Relaxed structures: GaP0.4375Sb0.5625/AlP0.375Sb0.625 on InP(110)

Each layer is strained to the substrate's lattice, and an alloy is one quasirandom cell.

Bulk GaP0.4375Sb0.5625, strained in its (110) plane (16 Ga, 7 P and 9 Sb atoms), relaxed in r2SCAN+rVV10:
32
Lattice="8.3226 0 0 0 11.77 0 0 0 8.1719" pbc="T T T"
Sb 6.259 4.444 1.093
P 2.046 4.462 1.127
P 2.067 10.265 1.071
P 6.265 10.261 1.112
Ga 4.163 11.504 1.066
Ga 0.146 5.914 1.163
Ga 3.998 5.881 1.185
Ga 0.017 11.622 1.151
Ga 1.954 2.897 2.93
Ga 6.239 8.701 2.933
P 0.073 1.378 3.008
Sb 4.132 1.414 3.029
P 0.038 7.442 3
P 4.116 7.436 3.001
Ga 2.076 8.825 3.035
Ga 6.416 2.726 3.054
Ga 4.159 6.033 4.921
Ga 0.004 6.079 4.943
Ga 0.164 11.754 4.95
Sb 6.271 4.457 5.013
P 2.047 10.26 5.035
Sb 2.056 4.464 5.056
Sb 6.254 10.279 5.07
Ga 3.978 11.641 5.089
Ga 6.238 2.938 7.138
Ga 2.054 9.062 7.146
Sb 0.05 1.422 7.179
Sb 4.103 1.41 7.206
Sb 0.039 7.427 7.189
Sb 4.116 7.425 7.185
Ga 2.073 3.104 7.337
Ga 6.259 8.934 7.333

A superlattice of the two layers (32 Al, 32 Ga, 26 P and 38 Sb atoms), relaxed in r2SCAN:
128
Lattice="8.3226 0 0 0 11.77 0 0 0 33.0499" pbc="T T T"
P 2.045 4.483 1.024
Sb 6.266 4.479 0.991
P 2.062 10.228 1.001
P 6.271 10.227 1.036
Ga 4.161 11.484 0.96
Ga 0.153 5.949 1.144
Ga 0.019 11.608 1.089
Ga 3.998 5.891 1.19
Ga 1.956 2.891 2.819
P 0.075 1.366 2.943
Sb 4.135 1.397 2.934
Ga 6.419 2.724 2.936
Ga 6.24 8.706 2.893
P 4.117 7.443 2.985
P 0.042 7.453 2.978
Ga 2.079 8.828 2.997
Sb 6.273 4.44 4.928
Ga 4.159 6.022 4.878
Ga 0.007 6.066 4.896
Ga 0.165 11.759 4.9
Sb 2.058 4.445 4.976
P 2.051 10.269 4.984
Sb 6.255 10.286 5.018
Ga 3.98 11.652 5.025
Sb 0.052 1.425 7.13
Ga 6.241 2.941 7.074
Sb 0.043 7.418 7.138
Sb 4.119 7.416 7.132
Ga 2.06 9.059 7.089
Sb 4.106 1.416 7.154
Ga 2.075 3.104 7.279
Ga 6.261 8.929 7.273
Sb 6.26 4.431 9.219
P 2.069 10.274 9.176
P 6.265 10.271 9.212
Ga 4.163 11.517 9.198
P 2.049 4.451 9.254
Ga 0.147 5.907 9.284
Ga 4 5.873 9.296
Ga 0.017 11.628 9.275
Ga 6.24 8.71 11.02
P 0.074 1.369 11.15
Ga 1.957 2.889 11.074
P 4.119 7.445 11.09
P 0.04 7.455 11.1
Ga 2.08 8.83 11.123
Sb 4.136 1.398 11.201
Ga 6.419 2.723 11.201
Ga 4.157 6.034 12.987
Ga 0.007 6.1 13.037
Sb 6.276 4.487 13.142
P 2.05 10.249 13.13
Ga 0.164 11.74 13.096
Sb 2.052 4.49 13.18
Sb 6.262 10.256 13.17
Ga 3.988 11.619 13.28
Ga 2.065 9.013 15.185
Sb 0.047 1.478 15.291
Ga 6.243 2.97 15.269
Sb 0.047 7.366 15.325
Sb 4.11 7.366 15.264
Sb 4.114 1.479 15.362
Ga 6.248 8.871 15.389
Ga 2.076 3.106 15.455
Al 0.18 5.718 17.41
Al 3.977 5.737 17.384
P 2.083 4.296 17.539
Sb 6.236 4.322 17.51
Sb 2.085 10.395 17.482
Sb 6.236 10.413 17.519
Al 0.011 0.219 17.631
Al 4.148 0.229 17.683
Sb 0.06 7.25 19.54
Sb 4.096 7.251 19.53
Al 6.241 8.733 19.523
P 0.044 1.577 19.609
P 4.113 1.583 19.645
Al 2.079 2.946 19.602
Al 6.24 2.816 19.718
Al 2.078 8.918 19.679
Al 0.154 0.049 21.465
Al 4.002 0.046 21.481
P 2.077 10.391 21.549
P 2.077 4.336 21.602
P 6.241 4.341 21.567
Al 0.006 5.609 21.586
Al 4.151 5.609 21.581
Sb 6.24 10.368 21.572
Al 6.24 3.028 23.532
Al 2.077 8.997 23.517
Sb 0.055 7.286 23.647
Sb 4.101 7.285 23.646
Sb 0.044 1.523 23.669
Sb 4.112 1.526 23.671
Al 2.078 3.163 23.712
Al 6.24 8.829 23.722
P 2.078 4.319 25.843
Sb 6.241 4.358 25.818
Al 0.184 5.762 25.81
Al 3.973 5.762 25.814
Sb 2.078 10.357 25.846
Sb 6.241 10.377 25.874
Al 0.011 0.206 25.971
Al 4.147 0.203 25.96
P 0.045 1.581 27.928
P 4.112 1.585 27.903
Al 2.079 2.948 27.893
Al 6.24 8.745 27.928
Al 6.239 2.818 28
Sb 0.06 7.258 27.951
Sb 4.096 7.261 27.958
Al 2.077 8.927 28.086
Al 0.156 0.071 29.793
Al 3.996 0.079 29.757
P 2.083 4.299 29.935
P 6.237 4.302 29.89
P 2.081 10.417 29.936
Al 0.006 5.583 29.969
Al 4.153 5.599 29.987
Sb 6.234 10.405 29.953
Al 6.237 2.99 31.858
Al 2.073 9.046 31.948
Sb 0.048 1.466 32.039
Sb 4.105 1.455 31.997
Sb 0.052 7.338 31.976
Sb 4.112 7.333 32.031
Al 2.076 3.151 32.059
Al 6.254 8.89 32.133
